Relaxed point defects in AgZn2InTe4 (I-4)

Each is one defect in a periodic cell, named by the atoms that it adds and removes. Nearby atoms may have rearranged, and its site needn't be the most stable one. Unless it was free, the lattice is the bulk crystal's, which may come from another functional.

Te in place of one Ag atom (Ag5In6Te25Zn12, charge +1), loosely relaxed in r2SCAN+rVV10:
48
Lattice="3.1333 -9.3999 -6.2352 3.1333 9.3999 -6.2352 9.3999 -3.1333 6.2352" pbc="T T T"
Zn 6.402 -3.229 -9.345
In 9.494 -0.081 -9.319
Zn 6.247 3.198 -9.281
Te 4.846 -4.674 -7.766
Te 7.723 -1.589 -7.786
Te 4.844 1.571 -7.767
Zn 6.375 -6.246 -6.356
Ag 9.406 -3.147 -6.264
Zn 6.273 -0.018 -6.24
Zn 12.431 0.127 -6.191
Ag 3.138 3.099 -6.231
Ag 9.369 3.171 -6.187
Te 15.041 -2.607 -5.675
Te 4.726 4.793 -4.767
Te 7.889 -4.844 -4.727
Te 4.721 -1.493 -4.736
Te 10.937 -1.457 -4.742
Te 7.872 1.407 -4.728
Te 4.869 -7.551 -4.564
Te 13.924 -5.064 -4.563
In 6.274 3.084 -3.173
Zn 9.367 6.135 -3.192
Zn 9.436 -6.27 -3.131
In 6.3 -3.157 -3.129
In 12.49 -3.092 -3.078
Zn 3.16 -0.122 -3.122
Zn 9.401 -0.037 -3.136
Te 10.63 -10.769 -1.729
Te 4.606 1.498 -1.581
Te 10.892 1.494 -1.587
Te 7.93 4.681 -1.555
Te 7.904 -7.728 -1.54
Te 4.603 -4.687 -1.509
Te 10.821 -4.719 -1.515
Te 7.961 -1.558 -1.539
Te 1.67 -1.502 -1.491
Zn 9.346 3.006 -0.155
Zn 3.126 -3.096 -0.072
Ag 12.525 -6.262 -0.02
Zn 9.373 -3.141 -0.004
Ag 6.281 -0.011 -0.008
Te 11.014 -7.965 1.514
Te 7.869 -4.624 1.546
Te 11.041 -1.769 1.504
Te 4.743 -1.722 1.497
Te 7.839 1.646 1.528
In 9.547 -0.008 3.028
In 9.498 -6.267 3.151

Zn in place of one Te atom (Ag6In6Te23Zn13, charge +2), relaxed in r2SCAN+rVV10:
48
Lattice="3.1333 -9.3999 -6.2352 3.1333 9.3999 -6.2352 9.3999 -3.1333 6.2352" pbc="T T T"
Zn 6.227 -3.187 -9.371
Te 4.789 -4.676 -7.764
Te 7.738 -1.639 -7.828
Te 4.739 1.644 -7.83
Zn 5.928 -0.286 -6.632
Zn 6.26 -6.267 -6.293
Ag 3.179 -3.052 -6.207
Ag 9.308 -3.141 -6.146
Te 4.684 -7.735 -4.771
Te 10.952 -1.451 -4.769
Te 4.667 4.795 -4.77
Te 7.837 -4.898 -4.697
Te 14.112 -4.845 -4.719
Te 4.738 -1.398 -4.651
Zn 8.619 2.077 -4.21
In 6.259 -9.405 -3.184
Zn 3.179 -6.3 -3.171
In 6.307 3.164 -3.186
Zn 9.375 -6.321 -3.078
In 6.288 -3.198 -3.135
In 12.497 -3.185 -3.141
Zn 3.106 0.054 -3.144
Zn 9.342 6.291 -3.068
Zn 9.682 -0.25 -2.896
Te 4.611 1.588 -1.617
Te 10.847 -11.001 -1.52
Te 7.92 -7.892 -1.488
Te 4.55 -4.742 -1.522
Te 10.817 -4.74 -1.523
Te 1.717 -1.53 -1.543
Te 7.908 -1.541 -1.536
Te 10.793 1.634 -1.529
Te 7.882 4.756 -1.499
Ag 6.408 -6.131 -0.111
Zn 9.479 -9.396 0.008
Zn 9.351 -3.162 -0.029
Zn 3.116 -3.118 -0.006
Ag 6.198 0.018 -0.041
Ag 12.443 0.005 0.014
Ag 12.523 6.223 -0.016
Zn 9.279 3.172 0.066
Te 11.04 -7.937 1.515
Te 4.727 -1.705 1.507
Te 10.922 -1.707 1.505
Te 7.753 1.652 1.539
Te 7.795 -4.591 1.621
In 9.48 -6.281 3.123
In 9.378 -0.004 3.119

In in place of one Zn atom (Ag12In13Te48Zn23, charge +1), relaxed in r2SCAN+rVV10:
96
Lattice="-9.3999 -9.3999 -6.2352 9.3999 -9.3999 -6.2352 6.2666 -6.2666 12.4705" pbc="T T T"
Te 1.637 -17.194 -11.028
In 0.006 -15.666 -9.349
Te 1.536 -14.031 -7.677
Ag 3.136 -21.932 -6.224
Ag 3.168 -15.694 -6.188
Zn -0.039 -12.491 -6.183
Zn 6.269 -12.541 -6.242
Ag -3.135 -9.394 -6.23
Ag 3.121 -9.403 -6.233
Te 4.684 -20.237 -4.711
Te 1.586 -17.361 -4.692
Te -1.585 -13.985 -4.694
Te 4.69 -13.966 -4.695
Te -4.664 -11.11 -4.714
Te 1.588 -11.082 -4.684
Te 7.857 -11.102 -4.702
Te -1.585 -7.711 -4.708
Te 4.67 -7.708 -4.704
In 6.209 -9.459 -3.155
Zn 3.142 -18.812 -3.111
In 0 -15.675 -3.094
In 6.283 -15.667 -3.113
Zn -3.131 -12.541 -3.101
Zn 3.125 -12.547 -3.105
Zn 9.404 -12.547 -3.11
In -6.21 -9.453 -3.074
In -0.008 -9.388 -3.098
Zn -3.117 -6.271 -3.115
Zn 3.114 -6.269 -3.121
Te 1.671 -20.345 -1.535
Te 4.573 -17.243 -1.534
Te -4.581 -14.078 -1.519
Te 1.68 -14.084 -1.521
Te 7.955 -14.078 -1.52
Te -1.69 -10.985 -1.523
Te 4.562 -11.001 -1.515
Te 10.84 -10.986 -1.525
Te -4.571 -7.809 -1.526
Te 1.686 -7.806 -1.52
Te -1.684 -4.72 -1.529
Te 4.565 -4.724 -1.535
Te 7.863 -7.896 -1.445
Ag 6.297 -18.766 -0.036
Zn 3.131 -15.664 -0.003
Zn 9.403 -15.667 -0.005
Ag 0.001 -12.528 0.004
Ag 6.26 -12.541 0.004
Zn -3.124 -9.396 0.005
Zn 3.125 -9.398 -0.002
Ag -0.002 -6.261 0.005
Ag 6.222 -6.235 0.041
Zn 3.124 -3.136 0
Zn 9.423 -9.443 0.052
Te 4.635 -20.401 1.451
Te 1.534 -17.099 1.516
Te 7.814 -17.107 1.53
Te -1.546 -14.223 1.52
Te 4.722 -14.234 1.524
Te 10.985 -14.228 1.526
Te 7.798 -10.859 1.541
Te 1.548 -10.842 1.526
Te -1.542 -7.953 1.528
Te 4.709 -7.969 1.54
Te 1.546 -4.576 1.529
In 9.458 -18.747 3.079
Zn -0.002 -15.657 3.109
Zn 6.269 -15.663 3.116
Zn 12.54 -15.664 3.104
In 9.394 -12.553 3.118
In -3.122 -12.53 3.099
In 3.147 -12.528 3.103
Zn 0.016 -9.385 3.108
Zn 6.267 -9.402 3.127
In 3.134 -6.259 3.126
In 3.076 -18.746 3.159
Te -1.437 -17.219 4.694
Te 4.822 -17.209 4.705
Te 11.104 -17.194 4.719
Te 1.458 -14.119 4.693
Te 7.705 -14.123 4.711
Te 13.984 -14.111 4.695
Te 4.82 -10.95 4.704
Te -1.439 -10.938 4.69
Te 7.71 -7.857 4.714
Te 1.448 -7.849 4.709
Zn 12.49 -12.569 6.192
Zn 0.05 -12.489 6.186
Zn 6.259 -12.536 6.23
Ag 3.139 -9.396 6.227
Ag 9.393 -9.402 6.24
Zn 6.268 -6.267 6.232
Te 1.602 -11.092 7.769
Te 7.846 -11.095 7.756
Te 4.681 -7.708 7.757
In 6.263 -9.405 9.344
Ag 6.235 -6.298 12.437

Zn in place of one Ag atom (Ag11In12Te48Zn25, charge +1), relaxed in r2SCAN+rVV10:
96
Lattice="-9.3999 -9.3999 -6.2352 9.3999 -9.3999 -6.2352 6.2666 -6.2666 12.4705" pbc="T T T"
Te 1.506 -17.173 -10.993
Zn -0.032 -15.668 -9.371
Te -1.44 -17.196 -7.751
Te 1.447 -14.146 -7.79
Zn -0.006 -12.556 -6.252
Zn 6.283 -12.511 -6.272
Zn 0.017 -18.783 -6.22
Ag -3.156 -15.639 -6.244
Ag 3.157 -15.637 -6.22
Zn -9.388 -9.397 -6.233
Ag 3.113 -9.403 -6.231
Te 7.898 -11.012 -4.754
Te 4.677 -20.273 -4.688
Te 1.615 -17.346 -4.701
Te -1.584 -13.985 -4.71
Te 4.731 -13.941 -4.707
Te -4.663 -11.091 -4.715
Te 1.577 -11.105 -4.719
Te -1.577 -7.705 -4.708
Te 4.665 -7.702 -4.713
Zn 3.15 -18.801 -3.107
In 0.013 -15.662 -3.118
In 6.274 -15.665 -3.106
Zn -3.115 -12.542 -3.113
Zn 3.147 -12.518 -3.134
Zn 9.431 -12.522 -3.133
In -6.26 -9.446 -3.116
In 0.002 -9.409 -3.126
In 6.258 -9.347 -3.106
Zn -3.148 -6.292 -3.13
Zn 3.12 -6.255 -3.11
Te 1.732 -20.38 -1.523
Te 4.571 -17.24 -1.518
Te -4.574 -14.079 -1.534
Te 1.702 -14.068 -1.541
Te 7.975 -14.054 -1.544
Te -1.688 -10.986 -1.53
Te 4.606 -10.983 -1.546
Te 10.841 -10.99 -1.517
Te -4.607 -7.824 -1.538
Te 1.691 -7.822 -1.537
Te -1.699 -4.737 -1.531
Te 4.544 -4.679 -1.531
Zn 3.154 -21.945 0.034
Ag 0.028 -18.812 -0.011
Ag 6.266 -18.781 0
Zn 3.114 -15.661 0.01
Zn 9.426 -15.642 0.009
Ag 0.011 -12.53 -0.009
Ag 6.278 -12.531 0
Zn -3.151 -9.42 -0.006
Zn 3.147 -9.398 -0.009
Ag -0.008 -6.286 -0.004
Zn 3.116 -3.124 0.039
Te 4.719 -20.468 1.528
Te 7.819 -17.088 1.518
Te -1.547 -14.224 1.514
Te 4.719 -14.217 1.519
Te 1.557 -10.842 1.52
Te 7.829 -10.838 1.527
Te -1.569 -7.963 1.523
Te 4.728 -7.955 1.52
Te 1.54 -4.593 1.525
Te 1.522 -17.104 1.554
Te 11.014 -14.218 1.568
In 3.132 -18.778 3.132
In 9.383 -18.795 3.103
Zn 12.54 -15.707 3.132
Zn -0.004 -15.62 3.126
Zn 6.278 -15.643 3.109
In -3.09 -12.526 3.114
In 3.151 -12.52 3.109
In 9.401 -12.528 3.128
Zn 0.018 -9.38 3.099
Zn 6.284 -9.39 3.115
In 3.147 -6.277 3.119
Te 4.842 -17.207 4.697
Te 11.071 -17.209 4.707
Te 1.461 -14.115 4.708
Te 7.712 -14.104 4.717
Te -1.438 -10.923 4.704
Te 4.831 -10.934 4.706
Te 7.733 -7.855 4.71
Te 1.447 -7.846 4.712
Te -1.507 -17.164 4.75
Te 14.05 -14.171 4.757
Ag 3.153 -15.666 6.231
Zn -0.009 -12.535 6.194
Zn 6.272 -12.514 6.244
Ag 3.108 -9.428 6.242
Zn 6.268 -6.272 6.22
Ag 3.135 -3.147 6.24
Te 4.669 -7.714 7.749
Te 1.547 -11.122 7.769
Te 7.856 -11.056 7.779
In 6.223 -9.407 9.347

One Ag vacancy (Ag11In12Te48Zn24, charge -1), relaxed in r2SCAN+rVV10:
95
Lattice="-9.3999 -9.3999 -6.2352 9.3999 -9.3999 -6.2352 6.2666 -6.2666 12.4705" pbc="T T T"
Te 1.411 -17.264 -11.085
Zn 0.064 -15.731 -9.424
Te -1.446 -17.206 -7.782
Te 1.447 -14.134 -7.796
Zn 0.003 -18.795 -6.256
Zn -0.008 -12.555 -6.257
Zn -6.327 -12.458 -6.284
Ag 3.153 -15.652 -6.243
Zn 6.343 -12.472 -6.189
Ag 3.139 -9.405 -6.235
Te 7.991 -10.936 -4.853
Te 4.682 -20.265 -4.694
Te 1.592 -17.348 -4.714
Te -1.595 -13.984 -4.712
Te 4.715 -13.956 -4.718
Te -4.7 -11.081 -4.709
Te 1.578 -11.104 -4.719
Te -1.586 -7.709 -4.712
Te 4.692 -7.711 -4.704
Zn 9.339 -12.468 -3.188
In -6.325 -9.353 -3.172
In 6.327 -9.441 -3.18
Zn 3.14 -18.8 -3.123
In -0.004 -15.671 -3.12
In 6.269 -15.657 -3.108
Zn -3.151 -12.528 -3.135
Zn 3.15 -12.533 -3.127
In -0.002 -9.406 -3.126
Zn 3.149 -6.258 -3.125
Zn -3.131 -6.249 -3.123
Te 4.596 -10.973 -1.555
Te -4.589 -7.822 -1.558
Te 1.71 -20.362 -1.525
Te 4.572 -17.244 -1.518
Te -4.577 -14.085 -1.534
Te 1.683 -14.071 -1.538
Te 7.975 -14.062 -1.542
Te -1.693 -10.992 -1.533
Te 10.842 -10.987 -1.546
Te 1.685 -7.811 -1.539
Te -1.692 -4.705 -1.538
Te 4.554 -4.689 -1.518
Ag 0.009 -18.806 -0.001
Ag 6.272 -18.804 0.005
Zn 3.102 -15.669 0.01
Zn 9.425 -15.647 0.007
Ag -0.017 -12.543 0.017
Ag 6.261 -12.536 -0.007
Ag 12.522 -12.529 -0.012
Zn -3.155 -9.411 -0.008
Zn 3.133 -9.405 -0.018
Ag -0.013 -6.263 0.001
Ag 6.255 -6.27 -0.02
Te 4.718 -20.508 1.522
Te 7.828 -17.102 1.522
Te -1.559 -14.229 1.548
Te 4.708 -14.22 1.526
Te 1.55 -10.843 1.525
Te 7.817 -10.839 1.522
Te -1.562 -7.965 1.53
Te 4.708 -7.956 1.523
Te 1.541 -4.562 1.52
Te 1.524 -17.107 1.56
Te 11.016 -14.224 1.559
In 3.135 -18.818 3.105
In 9.42 -18.792 3.124
Zn 6.277 -15.657 3.108
In 3.119 -12.54 3.131
In 9.411 -12.524 3.113
Zn -0.012 -9.418 3.126
Zn 6.262 -9.397 3.111
In 3.119 -6.253 3.105
Zn -0.073 -15.728 3.189
Zn 12.613 -15.61 3.189
In -3.185 -12.587 3.172
Te 4.824 -17.214 4.69
Te 11.108 -17.209 4.707
Te 1.423 -14.117 4.707
Te 7.714 -14.106 4.709
Te -1.451 -10.967 4.704
Te 4.813 -10.94 4.708
Te 1.442 -7.852 4.7
Te 7.707 -7.854 4.71
Te -1.604 -17.078 4.851
Te 14.131 -14.251 4.854
Ag 3.127 -15.664 6.225
Zn 12.58 -12.604 6.182
Zn 6.27 -12.517 6.243
Zn -0.076 -12.592 6.286
Ag 3.116 -9.4 6.255
Zn 6.253 -6.271 6.251
Te 1.554 -11.113 7.753
Te 7.844 -11.068 7.785
Te 4.672 -7.718 7.777
In 6.308 -9.345 9.41

Zn in place of one In atom (Ag12In11Te48Zn25, charge -1), relaxed in r2SCAN+rVV10:
96
Lattice="-9.3999 -9.3999 -6.2352 9.3999 -9.3999 -6.2352 6.2666 -6.2666 12.4705" pbc="T T T"
Te 1.543 -17.108 -10.935
Zn -0.008 -15.667 -9.337
Te -1.456 -17.218 -7.755
Te 1.44 -14.115 -7.75
Zn 0.036 -18.753 -6.192
Ag 3.097 -15.691 -6.188
Ag -3.107 -15.634 -6.195
Zn -0.054 -12.578 -6.189
Zn -6.26 -12.528 -6.241
Zn 6.251 -12.528 -6.227
Ag 3.122 -9.403 -6.227
Te 4.662 -20.228 -4.695
Te 4.67 -13.968 -4.704
Te -4.67 -11.099 -4.699
Te 1.576 -11.097 -4.713
Te 7.846 -11.085 -4.698
Te -1.585 -7.704 -4.7
Te 4.68 -7.712 -4.704
Te 1.495 -17.271 -4.619
Te -1.502 -14.065 -4.619
Zn -3.083 -12.573 -3.155
Zn 3.087 -18.748 -3.147
Zn 0.002 -15.67 -3.116
In 6.257 -15.659 -3.115
Zn 3.07 -12.58 -3.089
Zn 9.41 -12.519 -3.111
In -6.26 -9.406 -3.113
In 0.005 -9.409 -3.112
In 6.261 -9.399 -3.094
Zn -3.142 -6.266 -3.11
Zn 3.142 -6.253 -3.121
Te -1.602 -17.168 -1.613
Te 1.598 -14.166 -1.614
Te 1.69 -20.341 -1.526
Te 4.574 -17.247 -1.529
Te -4.569 -14.073 -1.53
Te 7.953 -14.071 -1.528
Te -1.697 -10.98 -1.527
Te 4.56 -10.998 -1.542
Te 10.841 -10.966 -1.515
Te -4.598 -7.8 -1.519
Te 1.694 -7.806 -1.53
Te -1.695 -4.707 -1.526
Te 4.591 -4.72 -1.523
Zn -3.083 -15.697 -0.052
Zn 3.084 -15.632 -0.053
Ag 6.259 -18.796 -0.007
Zn 9.395 -15.668 -0.003
Ag 0.025 -12.557 -0.044
Ag -6.261 -12.532 -0.003
Ag 6.255 -12.525 0.012
Zn -3.148 -9.402 -0.005
Zn 3.146 -9.397 0.001
Ag -0.002 -6.26 0.004
Te 4.717 -20.488 1.533
Te 1.55 -17.113 1.519
Te 7.81 -17.111 1.531
Te -1.552 -14.212 1.519
Te 4.7 -14.237 1.518
Te 10.982 -14.223 1.529
Te 1.543 -10.848 1.513
Te 7.815 -10.839 1.523
Te -1.555 -7.957 1.529
Te 4.731 -7.965 1.534
Te 1.553 -4.569 1.532
In 3.125 -18.786 3.115
In 9.38 -18.805 3.137
Zn 0.007 -15.655 3.099
Zn 6.248 -15.671 3.117
Zn 12.541 -15.67 3.108
In -3.137 -12.532 3.098
In 3.146 -12.522 3.108
In 9.4 -12.518 3.119
Zn 0.006 -9.403 3.108
In 3.158 -6.266 3.118
Zn 6.324 -9.363 3.156
Te -1.442 -17.205 4.698
Te 4.821 -17.227 4.715
Te 11.085 -17.207 4.702
Te 1.449 -14.107 4.701
Te 7.707 -14.116 4.7
Te 13.975 -14.111 4.701
Te -1.449 -10.947 4.698
Te 4.832 -10.935 4.698
Te 1.448 -7.849 4.701
Ag 3.134 -15.662 6.236
Ag 15.659 -15.664 6.235
Zn -0.007 -12.533 6.233
Zn 6.264 -12.528 6.232
Zn 12.526 -12.529 6.234
Ag 3.135 -9.398 6.242
Ag 9.364 -9.368 6.205
Te 4.699 -7.697 7.749
Te 1.574 -11.084 7.771
Te 7.856 -11.081 7.757
In 6.265 -9.395 9.346

One Zn vacancy (Ag12In12Te48Zn23, charge -2), relaxed in r2SCAN+rVV10:
95
Lattice="-9.3999 -9.3999 -6.2352 9.3999 -9.3999 -6.2352 6.2666 -6.2666 12.4705" pbc="T T T"
Ag 0.063 -18.717 -12.39
Te 1.456 -16.978 -10.815
Te -1.315 -17.125 -7.891
Te 1.302 -14.201 -7.899
Ag 3.048 -15.58 -6.322
Zn 0.081 -12.578 -6.313
Zn 6.271 -12.501 -6.211
Ag -3.134 -9.412 -6.244
Ag 3.142 -9.39 -6.22
Te 4.671 -20.255 -4.703
Te 1.574 -17.355 -4.745
Te -1.583 -13.973 -4.748
Te 4.663 -13.988 -4.729
Te -4.694 -11.094 -4.706
Te 1.577 -11.091 -4.715
Te 7.838 -11.05 -4.695
Te -1.601 -7.708 -4.695
Te 4.692 -7.712 -4.701
In -0.007 -15.667 -3.161
Zn -3.13 -12.551 -3.154
In -6.339 -9.344 -3.216
Zn 3.111 -18.779 -3.139
In 6.246 -15.657 -3.115
Zn 3.135 -12.527 -3.133
Zn 9.402 -12.491 -3.129
In 0.005 -9.403 -3.125
Zn -3.176 -6.272 -3.101
Zn 3.168 -6.257 -3.122
In 6.319 -9.323 -3.025
Te 1.682 -20.338 -1.535
Te 4.582 -17.269 -1.521
Te -4.584 -14.081 -1.538
Te 1.68 -14.083 -1.546
Te 7.962 -14.073 -1.544
Te -1.703 -10.987 -1.54
Te 4.571 -10.985 -1.542
Te 10.845 -10.96 -1.535
Te -4.621 -7.829 -1.529
Te 1.686 -7.805 -1.537
Te -1.707 -4.713 -1.523
Te 4.603 -4.71 -1.534
Zn 9.305 -9.351 -0.066
Ag 6.337 -6.348 -0.078
Zn 3.117 -15.679 -0.009
Zn 9.37 -15.675 0.017
Ag -0.013 -12.534 -0.004
Ag 6.256 -12.539 -0.01
Ag 12.509 -12.529 -0.018
Zn -3.163 -9.399 -0.014
Zn 3.123 -9.41 -0.012
Ag -0.015 -6.271 0.004
Zn 3.143 -3.142 -0.021
Zn 3.164 -21.829 0.069
Ag 6.182 -18.875 0.084
Te 1.539 -17.106 1.538
Te 7.813 -17.14 1.534
Te -1.567 -14.216 1.542
Te 4.717 -14.236 1.526
Te 10.973 -14.222 1.534
Te 1.538 -10.844 1.535
Te 7.802 -10.842 1.522
Te -1.564 -7.966 1.535
Te 4.716 -7.949 1.505
Te 1.541 -4.569 1.523
Te 4.794 -20.618 1.657
In 3.194 -18.856 3.026
Zn -0.01 -15.675 3.126
Zn 6.262 -15.705 3.122
In 3.127 -12.552 3.115
In 9.386 -12.518 3.12
Zn -0.028 -9.42 3.141
Zn 6.249 -9.402 3.106
In 3.124 -6.272 3.102
In 9.339 -18.862 3.215
Zn 12.535 -15.64 3.152
In -3.147 -12.525 3.161
Te -1.469 -17.198 4.727
Te 4.805 -17.233 4.701
Te 11.087 -17.211 4.705
Te 1.433 -14.116 4.709
Te 7.7 -14.124 4.703
Te 13.96 -14.101 4.747
Te -1.447 -10.953 4.747
Te 4.806 -10.944 4.706
Te 1.432 -7.848 4.707
Te 7.7 -7.845 4.693
Zn 6.255 -12.538 6.235
Ag 9.39 -9.389 6.238
Zn 6.252 -6.268 6.237
Zn -0.054 -12.62 6.307
Ag 3.11 -9.404 6.259
Te 1.56 -11.084 7.778
Te 7.841 -11.089 7.768
Te 4.668 -7.703 7.776
In 6.263 -9.397 9.367
